Relaxed structures: R-3m RbLaSe2(10-14) on I-4 InPS4(100)

4 cells of RbLaSe2(10-14) on 3 of InPS4(100), with [20-2-1] along [001]; the film is strained by −3.7% and −4.8% in the plane and +1.7% along its normal. The learned potential PET-MAD placed the film on the substrate, for up to three pairs of terminations. DFT then relaxed up to 6 Å on each side of the interface, with the rest of the substrate held and the rest of the film rigid, and the same atoms of each slab alone.

The interface (21 In, 24 La, 21 P, 24 Rb, 84 S and 48 Se atoms), relaxed in r2SCAN+rVV10:
222
Lattice="0 9.0581 0 -16.9118 0 0 0 0 53.76" pbc="T T F"
S -13.118 7.943 7.449
S -7.481 7.943 7.449
S -1.844 7.943 7.449
S -15.571 5.667 7.604
S -9.934 5.667 7.604
S -4.297 5.667 7.604
P -14.326 6.724 8.606
P -8.688 6.724 8.606
P -3.051 6.724 8.606
In -11.73 8.206 9.451
In -6.093 8.206 9.451
In -0.456 8.206 9.451
S -12.838 5.721 9.762
S -7.201 5.721 9.762
S -1.564 5.721 9.762
S -15.096 7.907 10.161
S -9.459 7.907 10.161
S -3.822 7.907 10.161
S -15.843 3.353 10.264
S -10.206 3.353 10.264
S -4.569 3.353 10.264
S -12.679 1.204 10.523
S -7.042 1.204 10.523
S -1.405 1.204 10.523
P -11.285 2.244 11.605
P -5.648 2.244 11.605
P -0.011 2.244 11.605
In -14.094 4.534 11.607
In -8.457 4.534 11.607
In -2.82 4.534 11.607
S -15.581 1.145 12.68
S -9.944 1.145 12.68
S -4.306 1.145 12.68
S -12.365 3.345 12.96
S -6.728 3.345 12.96
S -1.091 3.345 12.96
S -13.002 7.874 13.081
S -7.365 7.874 13.081
S -1.728 7.874 13.081
S -15.442 5.713 13.339
S -9.804 5.713 13.339
S -4.167 5.713 13.339
In -11.275 0 14.43
In -5.637 0 14.43
In 0 0 14.43
P -14.093 6.794 14.43
P -8.456 6.794 14.43
P -2.819 6.794 14.43
S -12.745 5.713 15.521
S -7.107 5.713 15.521
S -1.47 5.713 15.521
S -15.184 7.874 15.778
S -9.547 7.874 15.778
S -3.909 7.874 15.778
S -15.821 3.345 15.9
S -10.184 3.345 15.9
S -4.546 3.345 15.9
S -12.623 1.184 16.158
S -6.986 1.184 16.158
S -1.349 1.184 16.158
P -11.275 2.265 17.248
P -5.637 2.265 17.248
P 0 2.265 17.248
In -14.093 4.529 17.248
In -8.456 4.529 17.248
In -2.819 4.529 17.248
S -15.563 1.184 18.339
S -9.926 1.184 18.339
S -4.289 1.184 18.339
S -12.365 3.345 18.597
S -6.728 3.345 18.597
S -1.091 3.345 18.597
S -13.002 7.874 18.719
S -7.365 7.874 18.719
S -1.728 7.874 18.719
S -15.442 5.713 18.976
S -9.804 5.713 18.976
S -4.167 5.713 18.976
In -11.275 0 20.067
In -5.637 0 20.067
In 0 0 20.067
P -14.093 6.794 20.067
P -8.456 6.794 20.067
P -2.819 6.794 20.067
S -12.745 5.713 21.158
S -7.107 5.713 21.158
S -1.47 5.713 21.158
S -15.158 7.917 21.412
S -9.576 7.857 21.419
S -3.91 7.884 21.416
S -15.885 3.427 21.484
S -4.501 3.293 21.606
S -10.135 3.398 21.678
S -12.55 1.227 21.845
S -6.964 1.175 21.814
S -1.342 1.18 21.788
P -16.881 2.263 22.849
In -14.094 4.491 22.82
In -2.774 4.504 22.909
P -5.571 2.16 22.957
P -11.245 2.307 23.014
In -8.36 4.537 23.007
S -15.45 1.225 23.868
S -4.276 1.026 24.044
S -1.742 7.797 24.035
S -7.515 7.881 24.055
S -9.985 1.313 24.259
S -6.623 3.287 24.303
S -1.033 3.313 24.253
S -12.434 3.4 24.297
S -12.617 7.71 24.314
S -15.301 5.787 24.603
In -16.438 8.193 24.799
S -3.921 5.614 24.862
S -9.449 5.37 25.106
In -5.301 7.987 25.162
P -13.79 6.79 25.73
P -8.181 6.871 25.718
P -2.416 6.833 25.76
In -11.378 0.002 25.983
S -14.956 8.223 26.725
S -6.523 6.372 26.816
S -1.037 6.004 26.893
S -9.257 8.099 26.926
S -3.436 8.223 26.895
S -12.86 5.808 27.167
Se -12.041 0.667 28.336
Rb -9.864 3.469 28.424
Rb -14.192 3.254 29.082
Rb -1.559 3.271 29.102
Rb -5.805 3.347 29.218
Se -16.265 0.636 29.306
Se -3.682 0.82 29.647
La -14.212 7.558 29.555
La -1.59 7.786 29.618
Se -7.94 0.871 29.669
La -5.805 7.897 29.824
Se -16.328 5.662 29.932
Se -3.725 5.763 29.949
La -9.944 7.861 29.924
Se -7.963 5.792 30.011
Se -11.933 5.649 30.099
Se -14.168 7.861 32.529
Se -1.512 7.824 32.635
Rb -16.331 1.29 32.758
Se -5.763 7.828 32.777
Se -9.997 7.878 32.844
Rb -12.098 1.322 33.013
Rb -7.847 1.303 33.017
Rb -3.62 1.275 32.996
La -16.318 5.792 32.964
La -12.098 5.766 33.034
La -7.868 5.751 33.018
La -3.629 5.765 32.954
Se -14.22 3.743 33.232
Se -5.745 3.752 33.237
Se -1.498 3.758 33.23
Se -9.986 3.744 33.284
Se -16.317 5.827 36.044
Se -12.089 5.827 36.044
Se -7.861 5.827 36.044
Se -3.633 5.827 36.044
La -14.203 3.786 36.271
La -9.975 3.786 36.271
La -5.747 3.786 36.271
La -1.519 3.786 36.271
Rb -14.203 8.315 36.272
Rb -9.975 8.315 36.272
Rb -5.747 8.315 36.272
Rb -1.519 8.315 36.272
Se -16.317 1.746 36.5
Se -12.089 1.746 36.5
Se -7.861 1.746 36.5
Se -3.633 1.746 36.5
Se -14.203 3.807 39.325
Se -9.975 3.807 39.325
Se -5.747 3.807 39.325
Se -1.519 3.807 39.325
La -16.317 1.766 39.552
La -12.089 1.766 39.552
La -7.861 1.766 39.552
La -3.633 1.766 39.552
Rb -16.317 6.295 39.552
Rb -12.089 6.295 39.552
Rb -7.861 6.295 39.552
Rb -3.633 6.295 39.552
Se -14.203 8.784 39.78
Se -9.975 8.784 39.78
Se -5.747 8.784 39.78
Se -1.519 8.784 39.78
Se -16.318 1.795 42.599
Se -12.09 1.795 42.599
Se -7.862 1.795 42.599
Se -3.634 1.795 42.599
Rb -14.2 4.256 42.848
Rb -9.972 4.256 42.848
Rb -5.744 4.256 42.848
Rb -1.516 4.256 42.848
La -14.204 8.838 42.832
La -9.976 8.838 42.832
La -5.748 8.838 42.832
La -1.52 8.838 42.832
Se -16.316 6.758 42.97
Se -12.088 6.758 42.97
Se -7.86 6.758 42.97
Se -3.632 6.758 42.97
Se -14.201 8.755 45.841
Se -9.973 8.755 45.841
Se -5.745 8.755 45.841
Se -1.517 8.755 45.841
La -16.316 6.675 45.894
La -12.088 6.675 45.894
La -7.861 6.675 45.894
La -3.633 6.675 45.894
Rb -16.311 2.215 46.294
Rb -12.083 2.215 46.294
Rb -7.855 2.215 46.294
Rb -3.627 2.215 46.294
Se -14.199 4.763 46.327
Se -9.971 4.763 46.327
Se -5.743 4.763 46.327
Se -1.515 4.763 46.327

The strained slab of R-3m RbLaSe2(10-14) alone (24 La, 24 Rb and 48 Se atoms), relaxed in r2SCAN+rVV10:
96
Lattice="0 9.0581 0 -16.9118 0 0 0 0 30.24" pbc="T T F"
Se -16.307 0.863 6.689
Se -12.08 0.863 6.689
Se -7.851 0.863 6.689
Se -3.623 0.864 6.693
Rb -14.193 3.4 6.693
Rb -9.966 3.399 6.694
Rb -5.738 3.4 6.698
Rb -1.51 3.401 6.684
La -14.193 7.995 7.113
La -9.965 7.995 7.113
La -5.737 7.995 7.114
La -1.509 7.996 7.115
Se -16.308 5.91 7.161
Se -12.08 5.91 7.161
Se -7.852 5.91 7.161
Se -3.623 5.91 7.161
Se -14.194 7.901 10.045
Se -9.966 7.902 10.045
Se -5.737 7.901 10.045
Se -1.51 7.901 10.046
Rb -16.307 1.342 10.186
Rb -12.08 1.343 10.185
Rb -7.851 1.342 10.187
Rb -3.624 1.342 10.188
La -16.308 5.818 10.195
La -12.08 5.819 10.195
La -7.852 5.819 10.195
La -3.623 5.818 10.195
Se -14.193 3.797 10.421
Se -9.966 3.797 10.421
Se -5.738 3.797 10.421
Se -1.51 3.797 10.421
Se -16.306 5.863 13.247
Se -12.078 5.863 13.247
Se -7.85 5.863 13.247
Se -3.622 5.863 13.247
La -14.192 3.822 13.474
La -9.964 3.822 13.474
La -5.736 3.822 13.474
La -1.508 3.822 13.474
Rb -14.192 8.351 13.475
Rb -9.964 8.351 13.475
Rb -5.736 8.351 13.475
Rb -1.508 8.351 13.475
Se -16.306 1.782 13.703
Se -12.078 1.782 13.703
Se -7.85 1.782 13.703
Se -3.622 1.782 13.703
Se -14.192 3.843 16.527
Se -9.964 3.843 16.527
Se -5.736 3.843 16.527
Se -1.508 3.843 16.527
La -16.306 1.802 16.754
La -12.078 1.802 16.754
La -7.85 1.802 16.754
La -3.623 1.802 16.754
Rb -16.306 6.332 16.755
Rb -12.078 6.332 16.755
Rb -7.85 6.332 16.755
Rb -3.622 6.332 16.755
Se -14.192 8.82 16.983
Se -9.964 8.82 16.983
Se -5.736 8.82 16.983
Se -1.508 8.82 16.983
Se -16.307 1.831 19.801
Se -12.079 1.831 19.801
Se -7.851 1.831 19.801
Se -3.623 1.831 19.801
La -14.193 8.874 20.035
La -9.965 8.874 20.035
La -5.737 8.874 20.035
La -1.509 8.874 20.035
Rb -14.189 4.292 20.051
Rb -9.961 4.292 20.051
Rb -5.733 4.292 20.051
Rb -1.506 4.292 20.051
Se -16.305 6.794 20.173
Se -12.077 6.794 20.173
Se -7.849 6.794 20.173
Se -3.622 6.794 20.173
Se -14.19 8.791 23.044
Se -9.962 8.791 23.044
Se -5.734 8.791 23.044
Se -1.506 8.791 23.044
La -16.305 6.711 23.097
La -12.078 6.711 23.097
La -7.85 6.711 23.097
La -3.622 6.711 23.097
Rb -16.3 2.251 23.496
Rb -12.072 2.251 23.496
Rb -7.844 2.251 23.496
Rb -3.616 2.251 23.496
Se -14.188 4.799 23.53
Se -9.96 4.799 23.53
Se -5.733 4.799 23.53
Se -1.504 4.799 23.53
